Relaxed structures from a DFT study of N on Si's site at the 90° Shockley partial in Si (Fd-3m)

They can include metastable forms and reference structures, such as a clean host or a free molecule. Learned potentials proposed many of the starting structures, and made any amorphous part.

The defect in the dipole's cell (NSi575, charge +1), relaxed in r2SCAN:
576
Lattice="18.8602 -18.9094 0.0129 21.0645 18.9094 -0.0214 0 0 15.3992" pbc="T T T"
Si 19.641 -16.149 0.016
Si 21.83 -15.346 0.018
Si 15.066 -13.006 0.013
Si 21.738 -12.989 0.012
Si 17.289 -12.208 0.016
Si 23.924 -12.16 0.012
Si 10.55 -9.866 0.017
Si 17.26 -9.84 0.013
Si 23.9 -9.82 0.007
Si 19.486 -9.053 0.012
Si 19.518 -6.691 0.013
Si 26.118 -6.704 0
Si 8.258 -5.884 0.01
Si 15.071 -5.894 0.006
Si 21.747 -5.901 0.01
Si 28.329 -5.944 0.024
Si 15.172 -3.527 0.005
Si 21.86 -3.542 0.012
Si 3.668 -2.757 0.019
Si 17.448 -2.751 0.006
Si 24.098 -2.753 0.004
Si 17.742 -0.4 0.014
Si 1.077 0.397 0.026
Si 19.982 0.4 -0.004
Si 34.011 2.673 -0.008
Si 7.342 2.796 0.001
Si 20.26 2.75 0.007
Si 13.745 2.901 0.017
Si 22.51 3.544 0.006
Si 36.219 3.534 -0.002
Si 15.952 3.617 0.008
Si 29.362 5.828 0.025
Si 22.617 5.903 0.005
Si 16.011 5.955 0.009
Si 31.61 6.641 -0.001
Si 18.225 6.714 0.003
Si 24.862 6.676 0.007
Si 24.892 9.044 0.004
Si 11.641 9.078 -0.012
Si 18.246 9.06 0.006
Si 20.454 9.849 -0.001
Si 27.128 9.825 0.014
Si 13.819 9.898 -0.013
Si 20.417 12.205 -0.004
Si 27.101 12.202 0.001
Si 13.797 12.265 0.024
Si 16.02 12.936 -0.005
Si 22.626 12.995 -0.006
Si 22.52 15.354 -0.009
Si 3.344 -0.396 0.078
Si 7.63 0.432 0.071
Si 29.33 3.43 0.052
Si 13.352 0.617 0.263
Si 31.177 -0.688 0.578
Si 11.136 0.622 1.254
Si 33.35 -0.624 1.651
Si 11.72 -3.423 1.807
Si 10.579 2.875 1.758
Si 16.321 -16.15 1.937
Si 18.523 -15.346 1.941
Si 18.422 -12.989 1.937
Si 25.023 -12.958 1.923
Si 13.897 -12.26 1.936
Si 20.631 -12.197 1.936
Si 13.893 -9.865 1.929
Si 20.6 -9.84 1.932
Si 27.184 -9.82 1.908
Si 16.133 -9.062 1.939
Si 29.401 -9.096 1.928
Si 9.431 -9.043 1.943
Si 22.809 -9.04 1.934
Si 29.398 -6.779 1.933
Si 16.167 -6.684 1.942
Si 22.838 -6.689 1.932
Si 9.434 -6.637 1.931
Si 18.415 -5.903 1.939
Si 25.056 -5.909 1.926
Si 11.687 -5.823 1.87
Si 25.2 -3.561 1.902
Si 4.824 -3.536 1.947
Si 18.525 -3.539 1.943
Si 33.75 -2.909 1.942
Si 27.442 -2.791 1.92
Si 14.061 -2.698 1.91
Si 20.779 -2.749 1.934
Si 21.051 -0.398 1.915
Si 27.625 -0.437 1.873
Si 23.323 0.39 1.865
Si 37.695 0.398 1.904
Si 23.621 2.74 1.919
Si 4.075 2.761 1.933
Si 16.966 2.765 1.937
Si 32.741 3.366 1.916
Si 19.194 3.549 1.934
Si 25.915 3.485 1.915
Si 6.226 3.609 1.905
Si 12.712 3.74 1.919
Si 32.724 5.788 1.914
Si 19.296 5.904 1.93
Si 25.989 5.864 1.921
Si 12.732 6.049 1.928
Si 21.521 6.697 1.929
Si 8.341 6.768 1.863
Si 14.937 6.779 1.919
Si 28.267 9.026 1.94
Si 14.933 9.119 1.921
Si 21.554 9.057 1.928
Si 23.779 9.844 1.927
Si 17.147 9.851 1.927
Si 17.116 12.189 1.934
Si 23.751 12.21 1.923
Si 19.301 12.992 1.918
Si 25.976 13.006 1.926
Si 19.152 15.339 1.886
Si 21.352 16.141 1.897
Si 21.068 18.502 1.918
Si 31.589 -6.015 2.03
Si 31.582 -3.704 2.003
Si 7.05 -2.706 1.956
Si 14.532 -0.368 2.011
Si 4.475 0.414 1.999
Si 16.75 0.409 1.963
Si 30.405 2.597 2.007
Si 28.25 6.625 1.962
Si 6.789 -0.338 2.105
Si 29.837 0.268 2.273
Si 11.233 -0.338 3.462
Si 34.247 0.331 3.673
Si 9.467 3.684 3.695
Si 26.088 -9.072 3.841
Si 12.776 -9.035 3.846
Si 12.793 -6.632 3.825
Si 21.882 -3.548 3.843
Si 24.122 -2.762 3.832
Si 10.655 -2.646 3.754
Si 24.309 -0.408 3.82
Si 36.559 -0.42 3.78
Si 1.094 0.402 3.84
Si 26.527 0.36 3.77
Si 33.986 2.697 3.823
Si 13.684 2.791 3.826
Si 22.526 3.539 3.848
Si 36.21 3.528 3.833
Si 15.983 5.932 3.848
Si 22.628 5.903 3.85
Si 9.448 6.009 3.765
Si 31.611 6.621 3.849
Si 24.877 6.679 3.845
Si 18.232 9.04 3.849
Si 24.908 9.056 3.847
Si 20.439 9.841 3.849
Si 20.407 12.197 3.845
Si 27.143 12.248 3.849
Si 22.613 12.985 3.844
Si 22.49 15.341 3.828
Si 18.097 16.144 3.837
Si 19.644 -16.148 3.866
Si 21.83 -15.343 3.869
Si 15.065 -13.014 3.857
Si 21.732 -12.992 3.862
Si 17.289 -12.214 3.86
Si 23.925 -12.195 3.857
Si 10.548 -9.879 3.861
Si 23.889 -9.852 3.856
Si 17.264 -9.848 3.858
Si 19.49 -9.058 3.858
Si 19.526 -6.697 3.857
Si 26.093 -6.746 3.851
Si 28.307 -6.047 3.855
Si 15.056 -5.868 3.865
Si 21.753 -5.902 3.856
Si 8.319 -5.806 3.865
Si 28.343 -3.743 3.859
Si 34.813 -3.621 3.894
Si 15.134 -3.489 3.873
Si 8.302 -3.389 3.855
Si 3.633 -2.769 3.857
Si 17.432 -2.736 3.872
Si 3.327 -0.407 3.866
Si 17.728 -0.384 3.925
Si 13.431 0.432 3.901
Si 20.003 0.399 3.875
Si 26.992 2.687 3.871
Si 20.274 2.751 3.857
Si 7.294 2.893 3.856
Si 15.897 3.574 3.852
Si 29.364 5.793 3.904
Si 18.205 6.692 3.851
Si 11.64 6.775 3.852
Si 11.635 9.094 3.86
Si 13.85 9.823 3.878
Si 27.15 9.853 3.858
Si 13.841 12.141 3.918
Si 16.019 12.951 3.868
Si 30.472 -2.884 3.99
Si 29.335 3.382 3.963
Si 7.7 0.602 4.123
Si 29.922 -0.638 4.508
Si 9.905 0.609 5.124
Si 27.712 -0.618 5.516
Si 10.444 2.853 5.628
Si 11.708 -3.433 5.739
Si 33.417 -0.436 5.712
Si 37.693 0.394 5.699
Si 8.354 6.747 5.715
Si 21.097 18.509 5.739
Si 16.298 -16.156 5.785
Si 18.507 -15.357 5.791
Si 18.413 -12.998 5.789
Si 25.021 -12.945 5.796
Si 13.941 -12.21 5.782
Si 20.622 -12.207 5.788
Si 20.588 -9.851 5.786
Si 13.916 -9.833 5.77
Si 27.192 -9.83 5.761
Si 9.43 -9.056 5.788
Si 22.797 -9.059 5.781
Si 29.396 -9.066 5.795
Si 16.153 -9.047 5.781
Si 9.432 -6.651 5.785
Si 16.184 -6.678 5.778
Si 22.821 -6.712 5.783
Si 29.396 -6.746 5.804
Si 31.598 -6 5.847
Si 18.431 -5.901 5.781
Si 25.033 -5.943 5.777
Si 11.68 -5.833 5.763
Si 4.795 -3.553 5.78
Si 25.11 -3.608 5.78
Si 18.556 -3.542 5.78
Si 27.319 -2.898 5.769
Si 20.819 -2.751 5.78
Si 33.7 -2.797 5.791
Si 7.011 -2.711 5.77
Si 14.019 -2.69 5.818
Si 21.079 -0.4 5.791
Si 4.31 0.405 5.821
Si 16.59 0.423 5.846
Si 23.321 0.397 5.773
Si 23.608 2.747 5.78
Si 4.076 2.771 5.782
Si 16.948 2.771 5.785
Si 19.188 3.544 5.777
Si 25.883 3.516 5.78
Si 32.857 3.498 5.783
Si 6.233 3.629 5.8
Si 12.657 3.588 5.755
Si 12.701 5.933 5.763
Si 19.291 5.902 5.777
Si 25.977 5.883 5.779
Si 32.785 5.873 5.773
Si 28.238 6.636 5.807
Si 14.912 6.704 5.786
Si 21.519 6.691 5.774
Si 14.934 9.041 5.801
Si 28.262 9.031 5.785
Si 21.548 9.052 5.774
Si 17.142 9.814 5.778
Si 23.775 9.833 5.772
Si 17.122 12.153 5.775
Si 23.743 12.2 5.768
Si 19.303 12.987 5.772
Si 25.965 12.992 5.77
Si 19.207 15.343 5.766
Si 21.393 16.146 5.766
Si 31.581 -3.683 5.903
Si 6.52 -0.374 5.883
Si 14.267 -0.327 5.947
Si 30.636 2.662 5.887
Si 31.232 0.355 6.163
Si 9.812 -0.371 7.31
Si 26.802 0.322 7.544
Si 10.403 -2.681 7.595
Si 24.475 -0.413 7.644
Si 34.523 0.371 7.594
Si 9.463 3.677 7.588
Si 9.44 6 7.642
Si 19.638 -16.151 7.718
Si 21.827 -15.348 7.719
Si 15.073 -12.997 7.714
Si 21.737 -12.991 7.713
Si 17.294 -12.201 7.716
Si 23.922 -12.161 7.712
Si 10.55 -9.872 7.716
Si 17.264 -9.835 7.712
Si 23.899 -9.819 7.709
Si 12.785 -9.055 7.697
Si 19.491 -9.049 7.712
Si 26.106 -9.039 7.686
Si 12.815 -6.667 7.674
Si 19.524 -6.687 7.712
Si 26.13 -6.7 7.703
Si 8.256 -5.886 7.708
Si 15.072 -5.894 7.704
Si 21.755 -5.899 7.71
Si 28.343 -5.934 7.725
Si 28.401 -3.592 7.739
Si 34.805 -3.64 7.685
Si 8.177 -3.511 7.696
Si 15.174 -3.526 7.701
Si 21.887 -3.54 7.719
Si 3.657 -2.759 7.726
Si 24.136 -2.755 7.72
Si 17.452 -2.749 7.7
Si 17.744 -0.397 7.711
Si 36.727 -0.413 7.659
Si 1.072 0.395 7.73
Si 19.987 0.4 7.694
Si 27.033 2.683 7.671
Si 34.017 2.702 7.713
Si 7.338 2.791 7.701
Si 20.262 2.75 7.705
Si 13.743 2.903 7.718
Si 22.513 3.542 7.703
Si 36.226 3.547 7.704
Si 15.949 3.625 7.714
Si 29.37 5.806 7.729
Si 22.617 5.901 7.702
Si 16.006 5.966 7.721
Si 31.612 6.632 7.7
Si 11.644 6.742 7.684
Si 18.223 6.714 7.706
Si 24.863 6.673 7.704
Si 24.891 9.042 7.701
Si 11.642 9.064 7.691
Si 18.243 9.059 7.709
Si 13.844 9.832 7.728
Si 27.128 9.82 7.709
Si 20.45 9.852 7.702
Si 20.415 12.208 7.7
Si 27.1 12.199 7.698
Si 16.02 12.938 7.688
Si 22.623 12.995 7.697
Si 22.506 15.353 7.705
Si 18.096 16.134 7.692
Si 3.339 -0.398 7.781
Si 7.626 0.428 7.77
Si 29.344 3.399 7.76
Si 13.827 12.161 7.757
Si 30.606 -2.869 7.91
Si 13.35 0.619 7.963
Si 31.147 -0.627 8.352
Si 11.135 0.621 8.955
Si 33.346 -0.612 9.348
Si 11.719 -3.423 9.504
Si 10.579 2.874 9.461
Si 16.322 -16.149 9.643
Si 18.523 -15.345 9.644
Si 18.423 -12.988 9.638
Si 25.024 -12.957 9.623
Si 13.897 -12.259 9.637
Si 20.632 -12.196 9.637
Si 13.893 -9.865 9.629
Si 20.601 -9.839 9.634
Si 27.187 -9.817 9.607
Si 16.133 -9.062 9.638
Si 29.405 -9.093 9.626
Si 9.431 -9.043 9.641
Si 22.811 -9.039 9.636
Si 29.405 -6.775 9.635
Si 16.167 -6.684 9.64
Si 22.84 -6.688 9.634
Si 9.434 -6.637 9.628
Si 18.415 -5.903 9.636
Si 25.058 -5.906 9.628
Si 11.687 -5.823 9.568
Si 4.824 -3.536 9.649
Si 18.524 -3.538 9.638
Si 33.751 -2.899 9.629
Si 14.061 -2.698 9.606
Si 20.779 -2.749 9.628
Si 21.056 -0.398 9.614
Si 27.639 -0.435 9.596
Si 23.332 0.389 9.565
Si 37.698 0.399 9.617
Si 23.623 2.739 9.618
Si 4.075 2.762 9.633
Si 16.966 2.765 9.637
Si 32.737 3.367 9.637
Si 19.194 3.549 9.633
Si 25.917 3.485 9.615
Si 6.227 3.61 9.604
Si 12.712 3.739 9.623
Si 32.722 5.789 9.623
Si 19.297 5.904 9.63
Si 25.989 5.864 9.62
Si 12.733 6.048 9.634
Si 21.521 6.697 9.627
Si 8.342 6.77 9.563
Si 28.267 9.026 9.635
Si 21.554 9.057 9.627
Si 23.779 9.844 9.625
Si 17.147 9.851 9.634
Si 17.114 12.19 9.626
Si 23.751 12.209 9.624
Si 19.3 12.992 9.628
Si 25.976 13.005 9.625
Si 19.151 15.339 9.646
Si 21.351 16.141 9.635
Si 21.07 18.502 9.629
Si 31.597 -6.01 9.722
Si 25.201 -3.557 9.659
Si 27.443 -2.787 9.699
Si 7.05 -2.706 9.656
Si 14.532 -0.368 9.708
Si 4.476 0.414 9.699
Si 16.75 0.409 9.66
Si 28.251 6.625 9.656
Si 14.938 6.777 9.651
Si 14.935 9.117 9.674
Si 6.789 -0.338 9.806
Si 30.399 2.596 9.754
Si 31.598 -3.697 9.889
Si 29.842 0.263 10.06
Si 11.235 -0.339 11.162
Si 34.226 0.299 11.386
Si 9.47 3.692 11.396
Si 26.094 -9.067 11.54
Si 12.777 -9.031 11.546
Si 12.793 -6.63 11.524
Si 21.855 -3.549 11.549
Si 24.083 -2.758 11.548
Si 10.658 -2.647 11.453
Si 24.309 -0.404 11.528
Si 36.545 -0.418 11.488
Si 1.101 0.406 11.544
Si 26.532 0.364 11.481
Si 33.981 2.678 11.539
Si 13.685 2.788 11.527
Si 22.525 3.54 11.544
Si 36.204 3.521 11.537
Si 22.629 5.904 11.547
Si 9.452 6.019 11.466
Si 24.876 6.681 11.543
Si 24.91 9.058 11.545
Si 20.408 12.194 11.549
Si 27.144 12.25 11.546
Si 22.615 12.985 11.547
Si 22.503 15.341 11.543
Si 19.649 -16.145 11.568
Si 21.835 -15.34 11.569
Si 15.06 -13.019 11.557
Si 21.736 -12.989 11.563
Si 17.285 -12.218 11.56
Si 23.929 -12.191 11.558
Si 10.548 -9.872 11.561
Si 17.261 -9.851 11.558
Si 23.893 -9.849 11.558
Si 19.486 -9.06 11.557
Si 19.52 -6.699 11.556
Si 26.088 -6.743 11.553
Si 28.303 -6.047 11.553
Si 15.055 -5.867 11.563
Si 21.745 -5.904 11.555
Si 8.321 -5.805 11.563
Si 28.427 -3.753 11.632
Si 34.7 -3.626 11.633
Si 15.131 -3.489 11.569
Si 8.306 -3.389 11.553
Si 3.643 -2.766 11.564
Si 17.427 -2.738 11.566
Si 3.333 -0.403 11.57
Si 17.727 -0.387 11.621
Si 13.432 0.43 11.601
Si 20 0.399 11.571
Si 26.986 2.695 11.578
Si 20.273 2.75 11.555
Si 7.297 2.898 11.556
Si 15.9 3.565 11.557
Si 29.357 5.821 11.61
Si 15.988 5.92 11.561
Si 31.609 6.632 11.552
Si 18.207 6.691 11.553
Si 11.644 6.786 11.556
Si 18.235 9.041 11.552
Si 11.639 9.109 11.561
Si 20.443 9.838 11.552
Si 13.831 9.888 11.62
Si 27.15 9.856 11.553
Si 16.016 12.955 11.561
Si 18.019 16.144 11.586
Si 29.318 3.421 11.67
Si 13.813 12.243 11.66
Si 7.703 0.607 11.822
Si 30.623 -2.99 12.009
Si 29.942 -0.709 12.308
Si 9.907 0.611 12.823
Si 27.699 -0.64 13.232
Si 10.446 2.856 13.327
Si 11.71 -3.432 13.439
Si 33.324 -0.505 13.395
Si 37.694 0.395 13.396
Si 8.376 6.784 13.415
Si 21.098 18.511 13.438
Si 16.302 -16.157 13.483
Si 18.509 -15.356 13.49
Si 18.411 -12.999 13.488
Si 25.038 -12.923 13.495
Si 13.941 -12.207 13.482
Si 20.62 -12.208 13.488
Si 20.584 -9.853 13.486
Si 13.916 -9.83 13.47
Si 27.226 -9.78 13.46
Si 22.792 -9.063 13.48
Si 9.43 -9.05 13.488
Si 16.151 -9.047 13.481
Si 29.447 -8.996 13.494
Si 16.181 -6.679 13.478
Si 22.809 -6.718 13.482
Si 9.433 -6.647 13.485
Si 29.441 -6.642 13.501
Si 25.018 -5.952 13.476
Si 18.427 -5.902 13.481
Si 11.681 -5.831 13.463
Si 4.81 -3.552 13.48
Si 25.076 -3.62 13.478
Si 18.539 -3.543 13.48
Si 27.282 -2.914 13.462
Si 33.362 -2.926 13.508
Si 7.021 -2.708 13.47
Si 14.02 -2.692 13.518
Si 20.792 -2.749 13.48
Si 21.069 -0.399 13.49
Si 4.319 0.414 13.521
Si 16.591 0.415 13.545
Si 23.308 0.404 13.471
Si 4.086 2.782 13.482
Si 16.953 2.759 13.485
Si 23.601 2.753 13.48
Si 19.19 3.542 13.476
Si 25.874 3.526 13.481
Si 32.856 3.51 13.482
Si 6.245 3.645 13.5
Si 12.658 3.589 13.454
Si 12.702 5.935 13.462
Si 19.295 5.901 13.477
Si 25.973 5.892 13.479
Si 32.785 5.884 13.473
Si 14.91 6.711 13.486
Si 21.523 6.688 13.473
Si 28.23 6.658 13.508
Si 21.554 9.049 13.474
Si 28.259 9.046 13.486
Si 14.93 9.056 13.502
Si 17.142 9.82 13.478
Si 23.78 9.833 13.472
Si 17.115 12.16 13.474
Si 23.747 12.198 13.468
Si 19.299 12.986 13.472
Si 25.969 12.992 13.47
Si 19.193 15.341 13.465
Si 21.384 16.148 13.466
Si 31.592 -5.655 13.557
N 31.579 -3.677 13.6
Si 6.526 -0.371 13.582
Si 14.268 -0.33 13.646
Si 30.623 2.71 13.584
Si 31.212 0.417 13.878
Si 9.814 -0.37 15.009
Si 26.778 0.325 15.237
Si 30.726 -2.975 15.299
Si 10.407 -2.679 15.296
Si 24.455 -0.411 15.339
Si 36.713 -0.412 15.344
Si 34.496 0.321 15.26
Si 9.466 3.684 15.285
Si 9.444 6.009 15.34
Si 18.022 16.135 15.343
Si 12.786 -9.052 15.397
Si 26.108 -9.039 15.385
Si 12.815 -6.666 15.375
Si 34.7 -3.653 15.354
Si 28.455 -3.613 15.356
Si 8.181 -3.51 15.398
Si 27.025 2.688 15.364
Si 11.647 6.753 15.378
